Relaxed structures: Pnma YScO3(001) on Cmce BaB2Se6(001)

2 cells of YScO3(001) on 2 of BaB2Se6(001), with [010] along [010]; the film is strained by −1.3% and −2.4% in the plane and +1.5% along its normal. The learned potential PET-MAD placed the film on the substrate, for up to three pairs of terminations. DFT then relaxed up to 6 Å on each side of the interface, with the rest of the substrate held and the rest of the film rigid, and the same atoms of each slab alone.

The interface (16 B, 8 Ba, 84 O, 28 Sc, 48 Se and 28 Y atoms), relaxed in r2SCAN+rVV10:
212
Lattice="-4.3375 6.3585 0 -9.3212 -6.3585 0 0 0 51.84" pbc="T T F"
Se -5.186 -2.417 6.775
Se -2.694 3.942 6.775
Se -8.896 -3.186 7.134
Se -9.944 0.757 7.14
Se -3.114 0.757 7.14
Se -6.405 3.172 7.134
B -5.754 -3.843 8.143
B -10.48 -2.409 8.142
B -3.65 -2.409 8.142
B -3.262 2.515 8.143
Ba -6.852 0.021 8.509
Ba -0.023 0.021 8.509
Se -7.522 -3.446 9.063
Se -10.211 -0.619 9.067
Se -3.382 -0.619 9.067
Se -5.031 2.913 9.063
Se -8.679 2.708 9.67
Se -1.85 2.708 9.67
Se -6.39 -0.644 11.901
Se -3.898 5.715 11.901
Se -8.173 -3.853 12.365
Se -9.581 -0.155 12.365
Se -2.752 -0.155 12.365
Se -5.681 2.506 12.365
B -8.262 -5.636 13.339
Ba -4.661 -3.179 13.339
B -7.888 -0.722 13.339
B -1.059 -0.723 13.339
B -5.77 0.723 13.339
Ba -2.169 3.179 13.339
Se -7.978 -2.506 14.313
Se -10.907 0.155 14.313
Se -4.077 0.155 14.313
Se -5.486 3.853 14.313
Se -7.269 0.644 14.778
Se -0.439 0.644 14.778
Se -5.1 -2.535 17.05
Se -2.608 3.823 17.05
Se -8.738 -3.025 17.514
Se -10.146 0.674 17.514
Se -3.317 0.673 17.514
Se -6.246 3.334 17.514
B -5.72 -3.902 18.489
B -10.431 -2.457 18.489
B -3.602 -2.457 18.489
Ba -6.829 0 18.489
Ba 0 0 18.489
B -3.228 2.457 18.489
Se -7.413 -3.334 19.463
Se -10.342 -0.673 19.463
Se -3.512 -0.673 19.463
Se -4.921 3.025 19.463
Se -8.559 2.535 19.927
Se -1.73 2.535 19.927
Se -4.085 5.72 22.199
Se -6.489 -0.584 22.299
Se -8.513 -3.895 22.621
Se -9.876 -0.168 22.589
Se -3.088 -0.12 22.779
Se -5.962 2.503 22.783
B -8.156 -0.69 23.512
B -8.48 -5.629 23.637
B -1.308 -0.661 23.561
B -6.002 0.77 23.795
Ba -11.413 -2.821 24.062
Ba -4.608 -2.76 24.295
Se -8.036 -2.521 24.488
Se -11.02 0.425 24.61
Se -5.489 3.944 24.62
Se -4.212 0.504 24.842
Se -7.67 0.603 24.997
Se -0.7 0.631 25.007
O -10.747 -2.409 26.718
O -8.1 3.693 26.808
O -6.38 -1.934 27.068
O -12.3 0.679 27.133
O -5.802 0.997 27.104
Y -8.718 -3.534 27.394
Y -10.564 -0.463 27.728
Sc -7.296 -0.26 27.711
Y -6.17 3.083 27.704
O -1.156 1.534 27.83
Sc -4.674 6.117 27.847
Sc -5.331 -3.482 27.878
Y -4.323 -0.618 27.858
Sc -2.674 2.79 27.922
O -4.198 4.131 28.067
O -8.864 1.023 28.222
O -8.738 -1.698 28.685
O -2.281 -1.052 28.707
O -3.784 1.31 28.912
O -7.039 -3.908 28.955
O -4.701 -2.483 29.469
O -6.377 -0.176 29.513
O -11.296 -3.194 29.735
O -9.289 -6.152 29.76
O -11.077 -0.532 29.819
O -6.529 2.579 29.793
Y -1.953 0.978 30.365
Sc -7.63 -5.152 30.491
Y -6.726 -2.147 30.457
Sc -9.812 -2.016 30.509
Sc -2.942 -1.98 30.547
Sc -5.097 1.212 30.523
Y -8.263 1.327 30.581
Y -3.582 4.585 30.662
O -8.504 -3.42 31.218
O -3.766 -0.219 31.218
O -8.602 -0.639 31.531
O -10.23 1.716 31.568
O -4.08 2.595 31.633
O -5.618 4.871 31.615
O -10.979 -2.19 32.223
O -12.58 0.161 32.225
O -6.318 0.989 32.223
O -7.919 3.34 32.225
O -6.12 -1.817 32.552
O -1.459 1.362 32.552
Y -10.606 -0.217 33.187
Y -5.946 2.963 33.187
Y -8.992 -3.78 33.347
Sc -5.299 -3.588 33.266
Y -4.331 -0.601 33.347
Sc -7.469 -0.408 33.267
Sc -0.639 -0.409 33.266
Sc -2.808 2.771 33.267
O -8.82 1 33.98
O -4.16 4.179 33.98
O -7.016 -4.153 34.312
O -8.618 -1.806 34.313
O -2.356 -0.974 34.312
O -3.957 1.374 34.313
O -9.347 -5.744 34.971
O -10.951 -3.395 34.971
O -4.686 -2.565 34.971
O -6.29 -0.216 34.971
O -11.151 -0.591 35.302
O -6.49 2.589 35.302
Y -6.661 -2.192 35.936
Y -2 0.988 35.936
Sc -7.631 -5.177 36.017
Sc -9.8 -1.997 36.016
Sc -2.97 -1.998 36.017
Sc -5.139 1.183 36.016
Y -8.276 1.373 36.093
Y -3.615 4.553 36.093
O -8.451 -3.406 36.731
O -3.79 -0.227 36.731
O -8.652 -0.599 37.063
O -10.25 1.749 37.059
O -3.991 2.58 37.063
O -5.589 4.929 37.059
O -10.979 -2.19 37.722
O -12.58 0.161 37.724
O -6.318 0.989 37.722
O -7.919 3.34 37.724
O -6.12 -1.817 38.05
O -1.459 1.362 38.05
Y -10.606 -0.217 38.685
Y -5.946 2.963 38.685
Y -8.992 -3.78 38.846
Sc -5.299 -3.588 38.765
Y -4.331 -0.601 38.846
Sc -7.469 -0.408 38.765
Sc -0.639 -0.409 38.765
Sc -2.808 2.771 38.765
O -8.82 1 39.479
O -4.16 4.179 39.479
O -7.016 -4.153 39.811
O -8.618 -1.806 39.812
O -2.356 -0.974 39.811
O -3.957 1.374 39.812
O -9.372 -5.71 40.441
O -10.933 -3.429 40.442
O -4.712 -2.531 40.441
O -6.272 -0.25 40.442
O -11.164 -0.6 40.783
O -6.503 2.579 40.783
Y -6.694 -2.215 41.389
Y -2.033 0.964 41.389
Sc -7.659 -5.219 41.511
Sc -9.849 -2.013 41.509
Sc -2.999 -2.04 41.511
Sc -5.188 1.166 41.509
Y -8.282 1.365 41.638
Y -3.622 4.544 41.638
O -8.456 -3.41 42.199
O -3.795 -0.231 42.199
O -8.602 -0.671 42.498
O -10.294 1.835 42.486
O -3.941 2.508 42.498
O -5.633 5.015 42.486
O -11.087 -2.266 43.133
O -12.679 0.08 43.136
O -6.426 0.913 43.133
O -8.019 3.259 43.136
O -6.079 -1.792 44.142
O -1.418 1.388 44.142
Y -8.896 -3.717 44.293
Sc -7.679 -0.488 44.27
Y -4.236 -0.538 44.293
Y -10.758 -0.332 44.316
Sc -9.785 2.601 44.269
Sc -3.019 2.692 44.27
Y -6.098 2.847 44.316
Sc -5.125 5.781 44.269
O -8.702 1.078 44.898
O -4.041 4.257 44.898
O -7.109 -4.658 45.06
O -9.12 -1.713 45.064
O -2.449 -1.479 45.06
O -4.459 1.467 45.064

The strained slab of Pnma YScO3(001) alone (84 O, 28 Sc and 28 Y atoms), relaxed in r2SCAN+rVV10:
140
Lattice="-4.3375 6.3585 0 -9.3212 -6.3585 0 0 0 32" pbc="T T F"
O -10.408 -2.309 6.962
O -6.628 -2.151 6.957
O -12.492 0.746 6.961
O -5.747 0.869 6.961
O -1.967 1.029 6.957
O -7.831 3.925 6.962
Y -8.404 -3.363 7.428
Y -3.744 -0.183 7.428
Sc -5.114 -3.342 7.745
Sc -7.185 -0.308 7.745
Y -10.661 -0.242 7.721
Sc -0.454 -0.163 7.745
Y -5.999 2.935 7.72
Sc -2.524 2.873 7.745
O -8.799 1.027 7.804
O -4.139 4.206 7.8
O -6.873 -4.091 8.887
O -8.524 -1.672 8.888
O -2.213 -0.91 8.887
O -3.865 1.508 8.887
O -9.34 -5.903 9.579
O -11.111 -3.306 9.58
O -4.679 -2.723 9.579
O -6.45 -0.127 9.58
O -11.147 -0.574 9.781
O -6.487 2.605 9.781
Y -6.672 -2.181 10.434
Y -2.012 0.999 10.434
Sc -7.634 -5.134 10.492
Sc -9.774 -1.998 10.493
Sc -2.974 -1.955 10.492
Sc -5.113 1.182 10.494
Y -8.256 1.397 10.633
Y -3.595 4.577 10.634
O -8.462 -3.401 11.222
O -3.801 -0.221 11.222
O -8.691 -0.579 11.585
O -10.255 1.716 11.583
O -4.03 2.6 11.584
O -5.594 4.895 11.583
O -10.991 -2.185 12.215
O -12.592 0.166 12.217
O -6.331 0.995 12.215
O -7.932 3.346 12.217
O -6.132 -1.812 12.543
O -1.472 1.368 12.543
Y -10.619 -0.211 13.178
Y -5.958 2.968 13.178
Y -9.004 -3.775 13.339
Sc -5.312 -3.583 13.258
Y -4.344 -0.596 13.339
Sc -7.481 -0.403 13.258
Sc -0.651 -0.403 13.258
Sc -2.821 2.776 13.258
O -8.833 1.005 13.972
O -4.172 4.184 13.972
O -7.029 -4.147 14.304
O -8.63 -1.8 14.305
O -2.368 -0.968 14.304
O -3.97 1.379 14.305
O -9.359 -5.739 14.963
O -10.963 -3.389 14.963
O -4.699 -2.559 14.963
O -6.303 -0.21 14.963
O -11.163 -0.585 15.294
O -6.503 2.594 15.294
Y -6.673 -2.186 15.928
Y -2.013 0.993 15.928
Sc -7.643 -5.171 16.008
Sc -9.812 -1.991 16.008
Sc -2.983 -1.992 16.008
Sc -5.151 1.188 16.008
Y -8.288 1.379 16.084
Y -3.628 4.558 16.084
O -8.463 -3.401 16.723
O -3.803 -0.222 16.723
O -8.664 -0.593 17.054
O -10.262 1.755 17.05
O -4.004 2.586 17.054
O -5.602 4.934 17.05
O -10.991 -2.185 17.714
O -12.592 0.166 17.715
O -6.331 0.995 17.714
O -7.932 3.346 17.715
O -6.132 -1.812 18.042
O -1.472 1.368 18.042
Y -10.619 -0.211 18.677
Y -5.958 2.968 18.677
Y -9.004 -3.775 18.838
Sc -5.312 -3.583 18.756
Y -4.344 -0.596 18.838
Sc -7.481 -0.403 18.757
Sc -0.651 -0.403 18.756
Sc -2.821 2.776 18.757
O -8.833 1.005 19.471
O -4.172 4.184 19.471
O -7.029 -4.147 19.803
O -8.63 -1.8 19.804
O -2.368 -0.968 19.803
O -3.97 1.379 19.804
O -9.384 -5.705 20.433
O -10.945 -3.424 20.434
O -4.724 -2.526 20.433
O -6.285 -0.245 20.434
O -11.176 -0.595 20.775
O -6.516 2.585 20.775
Y -6.706 -2.209 21.381
Y -2.045 0.97 21.381
Sc -7.672 -5.214 21.503
Sc -9.861 -2.008 21.501
Sc -3.011 -2.034 21.503
Sc -5.201 1.171 21.501
Y -8.295 1.371 21.629
Y -3.634 4.55 21.629
O -8.468 -3.405 22.191
O -3.807 -0.226 22.191
O -8.614 -0.666 22.489
O -10.306 1.841 22.478
O -3.954 2.514 22.489
O -5.646 5.02 22.478
O -11.1 -2.26 23.125
O -12.692 0.086 23.127
O -6.439 0.919 23.125
O -8.031 3.265 23.127
O -6.091 -1.786 24.134
O -1.431 1.393 24.134
Y -8.909 -3.711 24.285
Sc -7.691 -0.482 24.262
Y -4.248 -0.532 24.285
Y -10.771 -0.327 24.308
Sc -9.798 2.607 24.261
Sc -3.031 2.697 24.262
Y -6.11 2.853 24.308
Sc -5.137 5.786 24.261
O -8.714 1.083 24.889
O -4.053 4.262 24.889
O -7.122 -4.653 25.052
O -9.132 -1.707 25.056
O -2.461 -1.473 25.052
O -4.471 1.472 25.056
